Relaxed crystal structures

HfTi3C2 (R-3m), relaxed in r2SCAN:
{"group": "R-3m", "cell": {"a": 6.26, "c": 14.855}, "sites": [["Hf", "6c", 0, 0, 0.245], ["Ti", "18h", 0.4983, 0.5017, 0.2585], ["C", "3a", 0, 0, 0], ["C", "9e", 0.5, 0, 0]]}

Hf12Ti36C25 (P-31m), no spin, relaxed in r2SCAN:
{"group": "P-31m", "cell": {"a": 10.79, "c": 10.085}, "sites": [["Hf", "6k", 0.3361, 0, 0.12], ["Hf", "6k", 0.3317, 0, 0.6216], ["Ti", "6k", 0.8409, 0, 0.136], ["Ti", "6k", 0.8304, 0, 0.636], ["Ti", "12l", 0.3317, 0.5, 0.1366], ["Ti", "12l", 0.3343, 0.5002, 0.6368], ["C", "2e", 0, 0, 0.2653], ["C", "4h", "1/3", "2/3", 0.25], ["C", "6k", 0.5018, 0, 0.2493], ["C", "12l", 0.3333, 0.1655, 0.249], ["C", "1a", 0, 0, 0]]}
